Relaxed structures from a DFT study of NH adsorbed on α-cristobalite SiO2(101) with 2.4 OSiMe3 and 2.4 OH per nm²

They can include metastable forms and reference structures, such as a clean host or a free molecule. Learned potentials proposed many of the starting structures, and made any amorphous part.

A slab (C12H49NO64Si36), relaxed in r2SCAN+rVV10 with the first 40 atoms held:
162
Lattice="12.8567 0 0 -2.0524 12.6918 0 0 0 29" pbc="T T F"
H 7.08 2.814 5
H 3.353 5.987 5
H -0.375 9.16 5
H 8.755 12.333 5
H 1.73 0.184 5.474
H 10.859 3.357 5.474
H 7.132 6.53 5.474
H 3.405 9.703 5.474
O 5.86 1.102 6.332
O 2.133 4.275 6.332
O 11.262 7.448 6.332
O 7.535 10.621 6.332
Si 6.589 2.542 6.355
Si 2.862 5.715 6.355
Si -0.866 8.888 6.355
Si 8.264 12.061 6.355
Si 2.254 0.294 6.843
O 9.267 0.518 6.773
Si 11.383 3.467 6.843
O 5.539 3.691 6.773
Si 7.656 6.64 6.843
O 1.812 6.864 6.773
Si 3.929 9.813 6.843
O 10.941 10.037 6.773
O 0 2.816 6.898
O 9.129 5.989 6.898
O 5.402 9.162 6.898
O 1.675 12.335 6.898
Si 5.232 0.017 7.345
O 2.383 1.84 7.29
Si 1.505 3.19 7.345
O 11.512 5.013 7.29
Si 10.634 6.363 7.345
O 7.785 8.186 7.29
Si 6.907 9.536 7.345
O 4.058 11.358 7.29
O 7.806 2.577 7.414
O 4.078 5.75 7.414
O 0.351 8.923 7.414
O 9.48 12.096 7.414
Si 9.104 1.722 7.834
Si 5.376 4.891 7.847
Si 1.65 8.068 7.841
O 10.411 2.671 7.866
O 6.681 5.844 7.866
O 2.957 9.017 7.865
Si 10.777 11.235 7.854
O -0.774 12.189 7.865
O 5.272 0.63 8.839
O 1.526 3.802 8.848
O 10.668 7.003 8.826
O 6.942 10.159 8.843
O 8.877 1.124 9.309
O 5.178 4.295 9.335
O 1.444 7.485 9.328
O 10.583 10.642 9.345
O 9.583 5.073 10.211
O 5.85 8.238 10.221
Si 4.827 0.198 10.328
O 0.48 1.889 10.293
Si 10.229 6.554 10.311
Si 6.497 9.716 10.331
O 2.098 11.422 10.261
Si 1.109 3.376 10.352
O 11.087 0.577 10.654
O 7.36 3.755 10.748
O 3.625 6.938 10.727
Si 9.592 1.166 10.751
Si 5.856 4.333 10.802
Si 2.126 7.528 10.79
O -0.125 10.096 10.802
Si -1.633 10.671 10.832
O 3.733 1.244 10.885
O 9.119 7.573 10.888
O 5.389 10.734 10.929
O 0 4.387 10.954
O 6.101 0.242 11.315
Si 12.542 0.887 11.29
O 9.682 2.677 11.327
O 2.39 3.442 11.332
Si 8.863 4.068 11.26
O 11.511 6.604 11.282
Si 5.116 7.242 11.267
O 7.746 9.748 11.35
Si 1.373 10.427 11.318
O 5.928 5.851 11.37
O 2.195 9.034 11.383
O -1.562 12.185 11.408
O 8.716 0.25 11.738
O 4.975 3.421 11.797
O 1.251 6.597 11.763
O 10.324 9.754 11.81
Si 5.308 12.069 11.844
Si 3.623 2.534 11.854
Si -0.112 5.731 11.854
Si 8.984 8.852 11.876
O 12.443 1.499 12.789
O 8.91 4.679 12.761
O 5.135 7.87 12.764
O 1.407 11.052 12.816
H 12.062 2.376 12.899
H 8.464 5.515 12.925
H 4.738 8.736 12.903
H 1.053 11.937 12.948
O 3.372 2.014 13.354
O -0.354 5.373 13.399
O 8.727 8.325 13.366
H -0.051 8.431 13.416
O 5.132 11.69 13.396
H 7.587 2.14 13.621
H 11.152 8.117 13.911
H 5.909 1.716 13.96
H 2.991 7.04 14.02
H 3.763 4.962 14.229
C -0.669 8.077 14.245
H 9.85 0.409 14.288
H 6.812 6.059 14.337
H 6.438 9.907 14.331
C 6.924 1.683 14.36
H 0.881 3.592 14.418
H 1.975 8.337 14.646
Si -0.182 6.357 14.75
Si 5.418 12.635 14.748
H 5.162 4.048 14.788
Si 3.133 2.649 14.875
C 2.435 7.381 14.899
Si 8.077 8.114 14.876
C 4.102 4.238 14.974
H 0.783 1.955 15.067
C 1.316 2.905 15.145
H 8.378 5.612 15.054
C 7.563 6.335 15.084
H -0.55 8.787 15.066
C 6.571 9.176 15.128
C 7.241 12.69 15.134
H 5.668 8.563 15.168
H 6.961 2.313 15.254
N 1.416 6.441 15.346
H 7.667 11.716 15.375
H 10.573 5.429 15.63
H 3.158 7.571 15.698
H 1.81 5.612 15.762
H 3.384 11.741 15.81
H 3.302 0.427 15.942
H 9.466 0.658 15.989
H 4.018 4.708 15.959
C 11.589 5.54 16.014
H 9.71 9.614 15.97
H 4.815 1.317 16.134
C 3.731 1.415 16.127
H 1.139 3.305 16.147
H 7.078 6.236 16.061
H 10.219 7.934 16.15
C 9.354 8.595 16.142
H 6.655 9.718 16.071
C 4.425 11.858 16.115
H 11.959 4.535 16.233
H 4.809 10.867 16.358
H 11.552 6.098 16.951
H 4.445 12.46 17.026
H 3.417 1.725 17.127
H 8.901 8.565 17.137

A slab (C12H49NO64Si36), relaxed in r2SCAN+rVV10 with the first 40 atoms held:
162
Lattice="12.8567 0 0 -2.0524 12.6918 0 0 0 29" pbc="T T F"
H 7.08 2.814 5
H 3.353 5.987 5
H -0.375 9.16 5
H 8.755 12.333 5
H 1.73 0.184 5.474
H 10.859 3.357 5.474
H 7.132 6.53 5.474
H 3.405 9.703 5.474
O 5.86 1.102 6.332
O 2.133 4.275 6.332
O 11.262 7.448 6.332
O 7.535 10.621 6.332
Si 6.589 2.542 6.355
Si 2.862 5.715 6.355
Si -0.866 8.888 6.355
Si 8.264 12.061 6.355
Si 2.254 0.294 6.843
O 9.267 0.518 6.773
Si 11.383 3.467 6.843
O 5.539 3.691 6.773
Si 7.656 6.64 6.843
O 1.812 6.864 6.773
Si 3.929 9.813 6.843
O 10.941 10.037 6.773
O 0 2.816 6.898
O 9.129 5.989 6.898
O 5.402 9.162 6.898
O 1.675 12.335 6.898
Si 5.232 0.017 7.345
O 2.383 1.84 7.29
Si 1.505 3.19 7.345
O 11.512 5.013 7.29
Si 10.634 6.363 7.345
O 7.785 8.186 7.29
Si 6.907 9.536 7.345
O 4.058 11.358 7.29
O 7.806 2.577 7.414
O 4.078 5.75 7.414
O 0.351 8.923 7.414
O 9.48 12.096 7.414
Si 9.103 1.722 7.839
Si 1.648 8.068 7.842
O 10.411 2.67 7.866
Si 5.376 4.89 7.852
O 6.682 5.843 7.865
O 2.957 9.015 7.866
Si 10.777 11.236 7.851
O -0.773 12.189 7.866
O 5.264 0.634 8.84
O 1.539 3.806 8.842
O 10.68 6.989 8.831
O 6.956 10.154 8.842
O 8.868 1.141 9.321
O 5.176 4.306 9.345
O 1.417 7.495 9.33
O 10.571 10.644 9.338
O 9.468 5.113 10.204
O 5.788 8.272 10.225
Si 4.782 0.232 10.326
O 0.382 1.944 10.272
Si 1.052 3.413 10.331
Si 10.162 6.573 10.298
Si 6.461 9.74 10.321
O 2.038 11.461 10.254
O 11.03 0.592 10.725
O 3.571 6.951 10.748
Si 9.541 1.201 10.785
Si 5.792 4.369 10.841
O -0.05 4.477 10.849
Si 2.079 7.554 10.799
O 9.076 7.65 10.807
O -0.162 10.115 10.83
Si -1.663 10.708 10.83
O 5.356 10.795 10.845
O 3.693 1.297 10.861
O 7.291 3.772 10.857
O 6.032 0.256 11.347
Si 12.505 0.927 11.299
O 9.631 2.721 11.344
Si 8.808 4.109 11.296
O 11.39 6.584 11.344
Si 5.059 7.284 11.283
Si 1.339 10.463 11.325
O 2.29 3.452 11.364
O 5.873 5.893 11.385
O 2.156 9.065 11.381
O 7.679 9.772 11.38
O -1.584 12.23 11.373
O 8.638 0.303 11.765
O 4.873 3.48 11.822
Si -0.167 5.758 11.839
O 1.178 6.643 11.775
Si 8.95 8.886 11.847
O 10.27 9.817 11.809
Si 5.255 12.078 11.827
Si 3.543 2.559 11.867
O 12.459 1.519 12.803
O 8.931 4.761 12.784
O 5.056 7.931 12.768
O 1.394 11.102 12.818
H 8.566 5.643 12.915
H 4.729 8.828 12.895
H 1.091 12.008 12.936
H 12.286 2.453 12.958
H -0.055 8.477 12.995
O 8.733 8.274 13.312
O 5.091 11.584 13.35
O 3.292 1.999 13.354
N -0.376 5.28 13.474
H 7.573 1.99 13.712
H 11.565 5.258 13.906
H 11.374 8.07 13.931
H 5.863 1.629 13.964
C -0.442 8.39 14.009
H 2.827 7.745 14.128
H 3.351 4.971 14.287
C 6.857 1.542 14.408
O 0.622 5.693 14.409
H -0.433 9.394 14.439
H 9.767 0.089 14.457
H 0.676 3.37 14.543
H 6.344 9.565 14.711
H 4.882 4.214 14.761
Si 5.283 12.465 14.759
Si 3.003 2.601 14.89
Si 8.484 8.349 14.95
C 3.815 4.274 14.99
H 6.06 7.863 15.046
H 0.722 1.701 15.149
Si 0.594 7.255 15.053
C 2.366 7.808 15.116
H 9.66 10.539 15.057
C 1.183 2.687 15.222
H 6.877 2.145 15.319
H 8.215 5.898 15.284
H 9.92 6.355 15.301
C 6.696 8.713 15.296
C 7.072 12.441 15.274
H 2.425 8.848 15.449
C 8.921 6.664 15.616
H 3.176 11.542 15.64
H 7.405 11.451 15.58
C 9.583 9.658 15.698
H 2.963 7.2 15.798
H 3.323 0.396 15.949
H 10.592 9.284 15.87
H 3.704 4.698 15.991
C 4.202 11.608 16.005
H 9.281 0.427 16.118
H 4.807 1.341 16.088
C 3.722 1.4 16.116
H 1.026 3.068 16.235
H 4.564 10.591 16.169
H 6.559 8.949 16.355
H 8.908 6.668 16.709
H 9.182 9.984 16.661
H 11.716 6.791 16.784
C -0.104 7.133 16.781
H 4.187 12.121 16.969
H 3.427 1.7 17.125
H -0.075 8.105 17.283
H 0.479 6.432 17.382

A slab (C12H49NO64Si36), relaxed in r2SCAN+rVV10 with the first 40 atoms held:
162
Lattice="12.8567 0 0 -2.0524 12.6918 0 0 0 29" pbc="T T F"
H 7.08 2.814 5
H 3.353 5.987 5
H -0.375 9.16 5
H 8.755 12.333 5
H 1.73 0.184 5.474
H 10.859 3.357 5.474
H 7.132 6.53 5.474
H 3.405 9.703 5.474
O 5.86 1.102 6.332
O 2.133 4.275 6.332
O 11.262 7.448 6.332
O 7.535 10.621 6.332
Si 6.589 2.542 6.355
Si 2.862 5.715 6.355
Si -0.866 8.888 6.355
Si 8.264 12.061 6.355
Si 2.254 0.294 6.843
O 9.267 0.518 6.773
Si 11.383 3.467 6.843
O 5.539 3.691 6.773
Si 7.656 6.64 6.843
O 1.812 6.864 6.773
Si 3.929 9.813 6.843
O 10.941 10.037 6.773
O 0 2.816 6.898
O 9.129 5.989 6.898
O 5.402 9.162 6.898
O 1.675 12.335 6.898
Si 5.232 0.017 7.345
O 2.383 1.84 7.29
Si 1.505 3.19 7.345
O 11.512 5.013 7.29
Si 10.634 6.363 7.345
O 7.785 8.186 7.29
Si 6.907 9.536 7.345
O 4.058 11.358 7.29
O 7.806 2.577 7.414
O 4.078 5.75 7.414
O 0.351 8.923 7.414
O 9.48 12.096 7.414
Si 9.105 1.724 7.838
Si 5.373 4.893 7.845
Si 1.646 8.067 7.841
O 10.411 2.672 7.866
O 6.683 5.841 7.867
O 2.957 9.013 7.866
Si 10.778 11.237 7.856
O -0.771 12.187 7.865
O 5.265 0.617 8.847
O 1.585 3.799 8.838
O 10.692 6.991 8.834
O 6.934 10.13 8.855
O 8.88 1.148 9.324
O 5.148 4.308 9.332
O 1.39 7.487 9.317
O 10.572 10.674 9.357
O 9.58 5.101 10.24
O 5.761 8.242 10.249
Si 4.805 0.186 10.333
O 0.475 1.908 10.27
Si 1.124 3.389 10.328
Si 10.23 6.584 10.324
Si 6.444 9.706 10.334
O 2.088 11.403 10.269
O 11.067 0.649 10.72
O 7.325 3.815 10.732
O 3.532 6.905 10.718
Si 9.563 1.206 10.783
O 0.029 4.443 10.839
Si 5.808 4.353 10.804
Si 2.026 7.491 10.797
O 9.105 7.624 10.836
O -0.169 10.141 10.847
O 3.7 1.225 10.888
Si -1.672 10.729 10.856
O 5.351 10.76 10.889
O 6.065 0.245 11.342
Si 12.536 0.966 11.325
Si 8.816 4.113 11.268
Si 5.005 7.241 11.278
Si 1.348 10.423 11.333
O 9.607 2.714 11.378
O 2.372 3.432 11.356
O 5.842 5.862 11.4
O 11.465 6.648 11.359
O 2.119 9.003 11.398
O 7.671 9.732 11.383
O -1.606 12.236 11.444
O 8.682 0.266 11.746
O 4.962 3.397 11.785
O 1.136 6.575 11.755
O 10.261 9.815 11.82
Si 5.284 12.07 11.838
Si 3.606 2.517 11.857
Si -0.221 5.643 11.907
Si 8.951 8.87 11.859
O 12.484 1.63 12.797
O 8.812 4.767 12.764
O 4.957 7.872 12.774
O 1.423 11.056 12.829
H 12.188 2.547 12.933
H 8.335 5.597 12.868
H 4.597 8.759 12.878
H 1.104 11.956 12.953
N 11.788 4.686 13.204
O 8.728 8.278 13.336
H -0.009 8.58 13.25
O 3.383 2.004 13.367
O 5.13 11.639 13.382
H 10.943 5.134 13.565
H 7.751 2.069 13.694
O 0.11 5.565 13.704
H 11.227 8.215 13.833
H 6.042 1.709 13.941
C -0.589 8.325 14.139
H 3.899 4.981 14.191
H 9.91 0.119 14.304
C 7.033 1.626 14.39
H 2.486 7.19 14.366
H 0.976 3.664 14.534
H 6.358 9.772 14.453
H 5.296 4.006 14.638
H -0.527 9.175 14.822
Si 5.442 12.546 14.75
Si 3.235 2.681 14.882
C 4.263 4.238 14.905
H 7.271 5.927 14.894
Si 0.117 6.8 14.905
Si 8.233 8.206 14.914
H 5.77 8.216 15.024
H 0.884 2.049 15.226
C 1.442 2.988 15.248
H 9.009 5.821 15.172
C 6.554 8.962 15.155
C 7.259 12.498 15.163
H 7.05 2.233 15.299
C 1.916 7.008 15.281
C 8.117 6.407 15.395
H 7.601 11.511 15.477
H 9.732 10.077 15.557
H 2.332 6.13 15.774
H 3.367 11.704 15.779
H 4.269 4.701 15.895
H 2.059 7.872 15.937
H 3.378 0.484 16
H 9.523 0.504 15.978
C 9.473 9.104 15.981
H 4.933 1.315 16.091
C 3.856 1.458 16.135
H 10.953 5.993 16.12
H 10.397 8.542 16.112
C 4.41 11.774 16.092
H 1.339 3.42 16.248
H 6.484 9.364 16.168
C -0.843 6.121 16.34
H 4.761 10.763 16.301
H 7.93 6.332 16.471
H -0.441 5.151 16.64
H 9.046 9.275 16.973
H 4.448 12.345 17.022
H 3.605 1.807 17.141
H -0.767 6.797 17.196

A slab (C12H49NO64Si36), relaxed in r2SCAN+rVV10 with the first 40 atoms held:
162
Lattice="12.8567 0 0 -2.0524 12.6918 0 0 0 29" pbc="T T F"
H 7.08 2.814 5
H 3.353 5.987 5
H -0.375 9.16 5
H 8.755 12.333 5
H 1.73 0.184 5.474
H 10.859 3.357 5.474
H 7.132 6.53 5.474
H 3.405 9.703 5.474
O 5.86 1.102 6.332
O 2.133 4.275 6.332
O 11.262 7.448 6.332
O 7.535 10.621 6.332
Si 6.589 2.542 6.355
Si 2.862 5.715 6.355
Si -0.866 8.888 6.355
Si 8.264 12.061 6.355
Si 2.254 0.294 6.843
O 9.267 0.518 6.773
Si 11.383 3.467 6.843
O 5.539 3.691 6.773
Si 7.656 6.64 6.843
O 1.812 6.864 6.773
Si 3.929 9.813 6.843
O 10.941 10.037 6.773
O 0 2.816 6.898
O 9.129 5.989 6.898
O 5.402 9.162 6.898
O 1.675 12.335 6.898
Si 5.232 0.017 7.345
O 2.383 1.84 7.29
Si 1.505 3.19 7.345
O 11.512 5.013 7.29
Si 10.634 6.363 7.345
O 7.785 8.186 7.29
Si 6.907 9.536 7.345
O 4.058 11.358 7.29
O 7.806 2.577 7.414
O 4.078 5.75 7.414
O 0.351 8.923 7.414
O 9.48 12.096 7.414
Si 9.104 1.721 7.839
Si 5.376 4.892 7.846
Si 1.648 8.07 7.836
O 10.41 2.672 7.866
O 6.682 5.843 7.866
O 2.958 9.015 7.865
Si 10.778 11.235 7.854
O -0.774 12.189 7.865
O 5.284 0.631 8.838
O 10.678 6.989 8.833
O 6.952 10.15 8.844
O 1.509 3.803 8.854
O 8.893 1.124 9.318
O 5.168 4.297 9.331
O 1.416 7.487 9.317
O 10.584 10.643 9.346
O 9.621 5.055 10.242
O 5.899 8.204 10.236
O 2.11 11.392 10.212
Si 4.833 0.169 10.316
O 0.471 1.883 10.287
Si 10.258 6.54 10.324
Si 6.515 9.696 10.33
Si 1.117 3.363 10.362
O 3.636 6.942 10.626
O 11.083 0.58 10.712
O 7.367 3.776 10.709
Si 9.579 1.152 10.777
Si 5.853 4.321 10.794
Si 2.14 7.523 10.755
O -0.117 10.092 10.79
Si -1.623 10.671 10.829
O 3.723 1.196 10.879
O 9.148 7.56 10.899
O 5.388 10.699 10.908
O 0.022 4.358 11.028
O 6.093 0.2 11.32
Si 12.556 0.887 11.307
O 2.415 3.41 11.321
Si 8.855 4.064 11.271
O 11.544 6.59 11.293
Si 5.099 7.227 11.25
O 7.767 9.745 11.345
Si 1.388 10.418 11.291
O 9.646 2.659 11.371
O 5.89 5.826 11.396
O 2.203 9.022 11.367
O -1.552 12.182 11.409
O 8.698 0.215 11.74
O 1.299 6.574 11.739
Si 3.642 2.493 11.841
O 5.003 3.362 11.77
O 10.34 9.754 11.811
Si 5.298 12.02 11.844
Si -0.073 5.735 11.879
Si 9.003 8.847 11.875
O 5.013 7.857 12.741
O 12.517 1.508 12.806
O 8.857 4.679 12.771
H 4.663 8.747 12.848
O 1.441 11.068 12.777
H 12.162 2.394 12.922
H 8.466 5.547 12.908
H 1.096 11.958 12.9
O 3.411 1.979 13.346
H 0.082 8.553 13.289
O 8.736 8.318 13.361
O 5.114 11.589 13.378
O -0.275 5.466 13.455
H 7.865 1.956 13.799
H 6.141 1.638 13.942
H 11.296 8.278 13.857
H 8.573 12.108 13.886
C -0.512 8.236 14.149
H 10.002 1.038 14.169
H 4.086 4.905 14.192
H 2.442 6.835 14.217
C 7.101 1.519 14.448
H 1.058 3.714 14.412
H 6.37 9.741 14.561
C 10.245 0.095 14.661
H 5.4 3.853 14.717
Si 0.025 6.545 14.706
Si 5.405 12.42 14.805
Si 3.261 2.65 14.864
C 4.369 4.149 14.928
H 7.324 5.897 14.879
Si 8.26 8.178 14.941
H -0.348 8.978 14.934
H 5.792 8.134 14.996
H 0.888 2.099 15.099
H 9.075 5.8 15.085
C 1.841 6.622 15.104
C 1.466 3.025 15.152
C 6.56 8.879 15.203
H 11.058 0.299 15.362
H 7.085 2.108 15.368
C 8.187 6.366 15.364
N 7.018 12.276 15.354
H 2.21 5.702 15.554
H 9.657 10.106 15.617
H 3.278 11.549 15.669
H 2.012 7.433 15.818
H 4.35 4.623 15.912
H 7.229 11.477 15.933
H 3.284 0.43 15.95
C 9.476 9.101 16.01
H 4.869 1.198 16.081
C 3.796 1.382 16.111
H 1.317 3.461 16.143
H 10.87 6.019 16.081
H 10.44 8.598 16.082
C 4.297 11.614 16.055
C -0.906 5.933 16.194
H 6.454 9.197 16.244
H 4.633 10.595 16.252
H -0.674 4.883 16.386
H 8.043 6.249 16.442
H 9.078 9.203 17.023
H 4.273 12.154 17.003
H 3.545 1.723 17.118
H -0.617 6.506 17.079

A slab (C12H49NO64Si36), relaxed in r2SCAN+rVV10 with the first 40 atoms held:
162
Lattice="12.8567 0 0 -2.0524 12.6918 0 0 0 29" pbc="T T F"
H 7.08 2.814 5
H 3.353 5.987 5
H -0.375 9.16 5
H 8.755 12.333 5
H 1.73 0.184 5.474
H 10.859 3.357 5.474
H 7.132 6.53 5.474
H 3.405 9.703 5.474
O 5.86 1.102 6.332
O 2.133 4.275 6.332
O 11.262 7.448 6.332
O 7.535 10.621 6.332
Si 6.589 2.542 6.355
Si 2.862 5.715 6.355
Si -0.866 8.888 6.355
Si 8.264 12.061 6.355
Si 2.254 0.294 6.843
O 9.267 0.518 6.773
Si 11.383 3.467 6.843
O 5.539 3.691 6.773
Si 7.656 6.64 6.843
O 1.812 6.864 6.773
Si 3.929 9.813 6.843
O 10.941 10.037 6.773
O 0 2.816 6.898
O 9.129 5.989 6.898
O 5.402 9.162 6.898
O 1.675 12.335 6.898
Si 5.232 0.017 7.345
O 2.383 1.84 7.29
Si 1.505 3.19 7.345
O 11.512 5.013 7.29
Si 10.634 6.363 7.345
O 7.785 8.186 7.29
Si 6.907 9.536 7.345
O 4.058 11.358 7.29
O 7.806 2.577 7.414
O 4.078 5.75 7.414
O 0.351 8.923 7.414
O 9.48 12.096 7.414
Si 9.104 1.721 7.838
Si 5.376 4.892 7.846
Si 1.648 8.069 7.837
O 10.41 2.672 7.866
O 6.682 5.844 7.866
O 2.958 9.015 7.865
Si 10.777 11.235 7.854
O -0.774 12.189 7.865
O 5.28 0.632 8.837
O 10.676 6.994 8.831
O 6.947 10.149 8.845
O 1.515 3.805 8.851
O 8.894 1.122 9.316
O 5.173 4.297 9.332
O 1.422 7.485 9.319
O 10.584 10.642 9.345
O 9.621 5.056 10.231
O 5.9 8.207 10.247
O 2.117 11.393 10.221
Si 4.836 0.172 10.318
O 0.482 1.879 10.28
Si 10.258 6.541 10.321
Si 6.517 9.699 10.335
Si 1.122 3.362 10.357
O 3.64 6.941 10.637
O 11.091 0.579 10.7
O 7.372 3.773 10.716
Si 9.588 1.153 10.771
Si 5.858 4.32 10.796
Si 2.142 7.52 10.759
O -0.113 10.091 10.784
Si -1.62 10.668 10.828
O 3.727 1.198 10.886
O 9.149 7.557 10.906
O 5.395 10.703 10.921
O 0.023 4.356 11.014
O 6.103 0.209 11.313
Si 12.562 0.886 11.3
O 2.418 3.413 11.319
Si 8.864 4.063 11.266
O 11.548 6.589 11.286
Si 5.104 7.225 11.259
O 7.775 9.748 11.342
Si 1.389 10.415 11.293
O 9.66 2.661 11.359
O 5.898 5.826 11.398
O 2.205 9.02 11.37
O -1.548 12.179 11.408
O 8.709 0.22 11.739
O 1.3 6.572 11.743
Si 3.643 2.497 11.845
O 5.005 3.365 11.773
O 10.346 9.749 11.811
Si 5.305 12.032 11.846
Si -0.072 5.729 11.871
Si 9.005 8.847 11.877
O 12.52 1.509 12.797
O 8.882 4.678 12.766
O 5.024 7.849 12.755
O 1.434 11.06 12.782
H 12.159 2.394 12.912
H 8.464 5.531 12.915
H 4.671 8.738 12.861
H 1.081 11.947 12.906
H 0.077 8.528 13.336
O 3.405 1.989 13.351
O -0.283 5.441 13.44
O 8.735 8.328 13.366
O 5.116 11.621 13.385
H 7.809 1.998 13.744
H 11.266 8.261 13.835
H 6.091 1.67 13.925
H 8.58 12.208 13.914
H 9.969 1.13 14.149
H 4.031 4.929 14.189
C -0.555 8.204 14.166
H 2.378 6.834 14.323
C 7.061 1.567 14.415
H 1.014 3.691 14.421
H 6.434 9.852 14.53
C 10.226 0.205 14.666
H 5.358 3.894 14.713
H 7.102 5.958 14.664
Si -0.044 6.502 14.716
Si 5.39 12.479 14.8
Si 3.238 2.663 14.866
C 4.324 4.177 14.926
Si 8.2 8.148 14.923
H 5.74 8.307 15.019
H -0.415 8.931 14.969
H 0.877 2.064 15.086
H 8.798 5.696 15.098
C 1.436 3.001 15.152
C 1.754 6.589 15.186
C 6.568 8.995 15.189
H 7.059 2.173 15.324
C 7.934 6.338 15.266
H 11.025 0.442 15.373
N 7.003 12.374 15.357
H 2.125 5.663 15.622
H 3.277 11.59 15.679
H 9.703 9.922 15.763
H 4.302 4.653 15.909
H 10.741 5.842 15.917
H 1.89 7.384 15.925
H 7.227 11.588 15.948
H 3.282 0.454 15.974
H 4.862 1.234 16.091
C 3.789 1.411 16.122
H 1.276 3.42 16.149
C 11.81 5.837 16.134
H 10.394 8.336 16.101
C 9.463 8.899 16.068
C 4.295 11.673 16.06
H 6.508 9.345 16.223
H -0.757 4.806 16.347
H 7.635 6.223 16.313
H 4.646 10.66 16.265
H -0.886 6.426 17.04
H 4.268 12.221 17.003
H 3.537 1.762 17.127
H 9.061 8.938 17.084

A slab (C12H49NO64Si36, net moment 2 μB), relaxed in r2SCAN+rVV10 with the first 40 atoms held:
162
Lattice="12.8567 0 0 -2.0524 12.6918 0 0 0 29" pbc="T T F"
H 7.08 2.814 5
H 3.353 5.987 5
H -0.375 9.16 5
H 8.755 12.333 5
H 1.73 0.184 5.474
H 10.859 3.357 5.474
H 7.132 6.53 5.474
H 3.405 9.703 5.474
O 5.86 1.102 6.332
O 2.133 4.275 6.332
O 11.262 7.448 6.332
O 7.535 10.621 6.332
Si 6.589 2.542 6.355
Si 2.862 5.715 6.355
Si -0.866 8.888 6.355
Si 8.264 12.061 6.355
Si 2.254 0.294 6.843
O 9.267 0.518 6.773
Si 11.383 3.467 6.843
O 5.539 3.691 6.773
Si 7.656 6.64 6.843
O 1.812 6.864 6.773
Si 3.929 9.813 6.843
O 10.941 10.037 6.773
O 0 2.816 6.898
O 9.129 5.989 6.898
O 5.402 9.162 6.898
O 1.675 12.335 6.898
Si 5.232 0.017 7.345
O 2.383 1.84 7.29
Si 1.505 3.19 7.345
O 11.512 5.013 7.29
Si 10.634 6.363 7.345
O 7.785 8.186 7.29
Si 6.907 9.536 7.345
O 4.058 11.358 7.29
O 7.806 2.577 7.414
O 4.078 5.75 7.414
O 0.351 8.923 7.414
O 9.48 12.096 7.414
Si 9.104 1.722 7.834
Si 5.376 4.89 7.844
Si 1.652 8.069 7.843
O 10.41 2.672 7.866
O 6.68 5.844 7.866
O 2.956 9.021 7.864
Si 10.776 11.236 7.851
O -0.773 12.188 7.866
O 5.283 0.648 8.83
O 1.524 3.806 8.848
O 10.673 7.002 8.829
O 6.925 10.138 8.852
O 8.883 1.12 9.308
O 5.17 4.266 9.317
O 1.474 7.488 9.335
O 10.562 10.649 9.341
O 9.55 5.102 10.213
O 2.087 11.44 10.213
Si 4.818 0.215 10.31
O 0.451 1.917 10.298
Si 10.214 6.575 10.316
O 5.842 8.255 10.315
Si 1.103 3.394 10.354
Si 6.486 9.733 10.358
O 11.08 0.566 10.675
O 7.362 3.71 10.72
Si 9.592 1.18 10.752
Si 5.864 4.309 10.775
O 3.629 6.958 10.809
Si 2.135 7.554 10.807
O -0.139 10.105 10.761
Si -1.644 10.689 10.82
O 3.707 1.251 10.855
O 9.117 7.616 10.878
O 5.393 10.782 10.925
O 0.01 4.422 10.957
Si 8.852 4.067 11.245
O 6.07 0.258 11.321
Si 12.538 0.898 11.294
O 9.712 2.7 11.3
O 2.383 3.448 11.338
O 5.966 5.828 11.309
O 11.485 6.609 11.306
Si 5.136 7.218 11.343
Si 1.352 10.455 11.267
O 2.18 9.073 11.378
O 7.751 9.795 11.359
O -1.547 12.204 11.388
O 8.69 0.305 11.75
Si 3.62 2.533 11.839
O 4.976 3.41 11.779
O 1.23 6.649 11.779
O 10.328 9.783 11.817
Si 5.293 12.105 11.848
Si -0.115 5.76 11.861
Si 8.982 8.886 11.878
O 12.451 1.496 12.799
O 8.871 4.662 12.753
O 1.359 11.13 12.755
H 0.999 12.019 12.847
H 12.079 2.375 12.919
H 8.361 5.458 12.935
O 5.218 7.715 12.869
O 3.382 1.993 13.335
H 4.567 8.318 13.277
O -0.326 5.393 13.413
O 8.738 8.359 13.369
O 5.112 11.754 13.408
H 0.026 8.473 13.491
H 7.646 2.216 13.637
H 11.178 8.207 13.855
H 5.98 1.777 14.009
N 3.362 9.38 14.091
H 2.708 10.182 14.055
H 3.836 4.959 14.171
H 9.89 0.653 14.263
H 6.793 6.109 14.337
C -0.671 8.117 14.257
H 6.322 9.801 14.265
C 7.003 1.747 14.386
H 0.909 3.593 14.407
H 2.225 6.775 14.598
Si 7.557 0.001 14.734
H 5.22 4.002 14.693
Si -0.211 6.384 14.756
Si 3.17 2.658 14.851
C 4.174 4.227 14.909
Si 8.084 8.143 14.876
H 7.8 11.718 14.935
C 9.403 0.016 15.005
H 0.833 1.947 15.036
H 8.372 5.64 15.019
C 1.351 2.904 15.128
C 7.561 6.366 15.073
H -0.588 8.799 15.107
C 6.604 9.232 15.151
H 7.055 2.368 15.285
C 1.537 6.462 15.387
H 5.737 8.633 15.437
H 10.493 5.574 15.674
H 1.892 5.517 15.794
H 3.354 0.442 15.931
H 4.128 4.705 15.89
H 3.511 11.895 15.949
H 9.639 0.421 15.993
C 11.527 5.605 16.021
H 9.714 9.63 15.985
H 6.807 9.937 15.958
H 4.859 1.35 16.126
C 3.775 1.435 16.113
H 1.166 3.294 16.132
H 7.094 6.255 16.056
C 9.364 8.607 16.147
H 11.846 4.575 16.198
H 1.594 7.211 16.183
H 10.232 7.952 16.152
C 4.579 11.947 16.167
H 4.923 10.936 16.38
H 11.552 6.133 16.977
H 3.452 1.747 17.11
H 8.908 8.568 17.14
H 4.699 12.545 17.074
